Relaxed surfaces of LiAu5Zn2 (Pbam)

Miller indices refer to the conventional cell with roughly a = 5.6 Å, b = 11.3 Å, c = 4.2 Å. A slab's termination, or an adsorbate's site, needn't be the most stable one. Unless it was free, the lattice is the bulk crystal's, which may come from another functional.

A (041) slab with CO added as an adsorbate (40 Au, 1 C, 8 Li, 1 O and 16 Zn atoms), relaxed in RPBE with the first 32 atoms held:
66
Lattice="5.6746 0 0 0 20.2219 0 0 0 21.6383" pbc="T T F"
Li 2.944 0.02 5.784
Li 5.568 10.131 5.784
Au 4.197 2.514 5.936
Au 5.51 5.188 5.934
Au 4.315 12.625 5.936
Au 3.001 15.298 5.934
Au 0.126 0.074 5.986
Zn 1.239 2.663 6.031
Zn 3.976 7.481 6.038
Au 1.197 7.707 5.984
Au 2.711 10.185 5.986
Zn 1.599 12.774 6.031
Zn 4.536 17.592 6.038
Au 1.641 17.818 5.984
Au 2.674 4.98 6.052
Au 0.163 15.091 6.052
Au 2.531 1.459 8.192
Li 5.642 6.644 8.235
Au 4.436 9.094 8.232
Au 0.306 11.57 8.192
Li 2.87 16.755 8.235
Au 4.076 19.205 8.232
Zn 4.043 4.072 8.271
Zn 1.599 9.193 8.341
Zn 4.469 14.183 8.271
Zn 1.239 19.304 8.341
Au 2.756 6.68 8.52
Au 0.082 16.791 8.52
Au 5.374 1.653 8.608
Au 1.117 4.224 8.611
Au 3.138 11.764 8.608
Au 1.72 14.335 8.611
Au 4.569 5.533 10.508
Au 0.334 8.079 10.505
Au 3.927 15.605 10.471
Au 2.951 3.051 10.618
Au 5.605 13.159 10.602
Au 2.671 18.244 10.71
Zn 4.463 10.643 10.774
Zn 4.11 0.508 10.876
Au 1.297 0.637 10.881
Li 0.069 3.115 10.875
Zn 1.664 5.682 10.857
Au 1.622 10.726 10.872
Li 2.796 13.201 10.905
Zn 1.193 15.847 10.884
Au 3.187 8.28 10.97
Au 5.497 18.387 10.985
Zn 4.158 16.956 12.898
Au 4.575 2.161 13.117
Zn 1.661 2.393 13.103
Au 3.03 4.815 13.081
Zn 4.476 7.124 13.123
Au 5.607 9.678 13.146
Au 4.053 12.09 13.128
Zn 1.205 12.254 13.114
Au 5.583 14.683 13.095
Au 0.187 4.668 13.186
Au 1.516 7.265 13.2
Au 2.735 14.589 13.239
Li 0.061 19.86 13.265
Li 2.782 9.698 13.369
Au 1.346 17.143 13.425
Au 2.859 20.217 13.46
C 1.93 18.756 14.751
O 1.87 18.757 15.929

A (041) slab with CO added as an adsorbate (40 Au, 1 C, 8 Li, 1 O and 16 Zn atoms), relaxed in RPBE with the first 32 atoms held:
66
Lattice="5.6746 0 0 0 20.2219 0 0 0 21.6383" pbc="T T F"
Li 2.944 0.02 5.784
Li 5.568 10.131 5.784
Au 4.197 2.514 5.936
Au 5.51 5.188 5.934
Au 4.315 12.625 5.936
Au 3.001 15.298 5.934
Au 0.126 0.074 5.986
Zn 1.239 2.663 6.031
Zn 3.976 7.481 6.038
Au 1.197 7.707 5.984
Au 2.711 10.185 5.986
Zn 1.599 12.774 6.031
Zn 4.536 17.592 6.038
Au 1.641 17.818 5.984
Au 2.674 4.98 6.052
Au 0.163 15.091 6.052
Au 2.531 1.459 8.192
Li 5.642 6.644 8.235
Au 4.436 9.094 8.232
Au 0.306 11.57 8.192
Li 2.87 16.755 8.235
Au 4.076 19.205 8.232
Zn 4.043 4.072 8.271
Zn 1.599 9.193 8.341
Zn 4.469 14.183 8.271
Zn 1.239 19.304 8.341
Au 2.756 6.68 8.52
Au 0.082 16.791 8.52
Au 5.374 1.653 8.608
Au 1.117 4.224 8.611
Au 3.138 11.764 8.608
Au 1.72 14.335 8.611
Au 4.569 5.527 10.52
Au 0.315 8.078 10.517
Au 3.896 15.601 10.471
Au 2.938 3.063 10.62
Au 5.583 13.166 10.601
Au 2.53 18.189 10.596
Zn 4.102 0.543 10.723
Zn 4.434 10.652 10.788
Au 1.244 0.636 10.884
Li 0.051 3.106 10.902
Zn 1.654 5.672 10.869
Au 1.597 10.726 10.878
Li 2.77 13.196 10.906
Zn 1.141 15.825 10.949
Au 3.162 8.27 10.97
Au 5.383 18.361 11.006
Zn 3.9 17.081 12.919
Au 3.063 19.844 13.041
Zn 1.736 2.258 13.075
Au 3.018 4.77 13.082
Zn 4.442 7.081 13.114
Au 5.533 9.671 13.148
Au 3.95 12.117 13.135
Zn 1.063 12.282 13.081
Au 5.37 14.768 13.072
Au 4.543 2.072 13.157
Au 0.186 4.575 13.201
Au 1.468 7.227 13.206
Au 2.539 14.602 13.229
Li 0.164 19.879 13.317
Li 2.704 9.697 13.356
Au 1.197 17.243 13.355
C 1.019 17.887 15.312
O 1.125 17.74 16.451

A (041) slab (40 Au, 8 Li and 16 Zn atoms), relaxed in RPBE with the first 32 atoms held:
64
Lattice="5.6746 0 0 0 20.2219 0 0 0 21.6383" pbc="T T F"
Li 2.944 0.02 5.784
Li 5.568 10.131 5.784
Au 4.197 2.514 5.936
Au 5.51 5.188 5.934
Au 4.315 12.625 5.936
Au 3.001 15.298 5.934
Au 0.126 0.074 5.986
Zn 1.239 2.663 6.031
Zn 3.976 7.481 6.038
Au 1.197 7.707 5.984
Au 2.711 10.185 5.986
Zn 1.599 12.774 6.031
Zn 4.536 17.592 6.038
Au 1.641 17.818 5.984
Au 2.674 4.98 6.052
Au 0.163 15.091 6.052
Au 2.531 1.459 8.192
Li 5.642 6.644 8.235
Au 4.436 9.094 8.232
Au 0.306 11.57 8.192
Li 2.87 16.755 8.235
Au 4.076 19.205 8.232
Zn 4.043 4.072 8.271
Zn 1.599 9.193 8.341
Zn 4.469 14.183 8.271
Zn 1.239 19.304 8.341
Au 2.756 6.68 8.52
Au 0.082 16.791 8.52
Au 5.374 1.653 8.608
Au 1.117 4.224 8.611
Au 3.138 11.764 8.608
Au 1.72 14.335 8.611
Au 4.565 5.516 10.524
Au 0.313 8.077 10.513
Au 3.958 15.629 10.529
Au 2.538 18.193 10.521
Au 2.927 3.056 10.626
Au 5.594 13.172 10.624
Zn 4.082 0.543 10.802
Zn 4.448 10.649 10.783
Au 1.245 0.636 10.885
Li 0.042 3.094 10.905
Zn 1.65 5.667 10.868
Au 1.607 10.747 10.892
Li 2.805 13.21 10.897
Zn 1.203 15.791 10.871
Au 3.159 8.279 10.963
Au 5.365 18.392 10.971
Zn 1.71 2.223 13.098
Au 3.009 4.749 13.086
Zn 4.446 7.062 13.098
Au 5.567 9.662 13.141
Au 4.03 12.124 13.127
Zn 1.151 12.347 13.089
Au 5.544 14.859 13.093
Zn 4.094 17.169 13.103
Au 4.496 2.019 13.151
Au 0.175 4.532 13.201
Au 1.474 7.211 13.19
Au 2.7 14.651 13.205
Au 1.39 17.333 13.211
Au 2.952 19.786 13.172
Li 2.736 9.71 13.35
Li 0.117 19.827 13.364
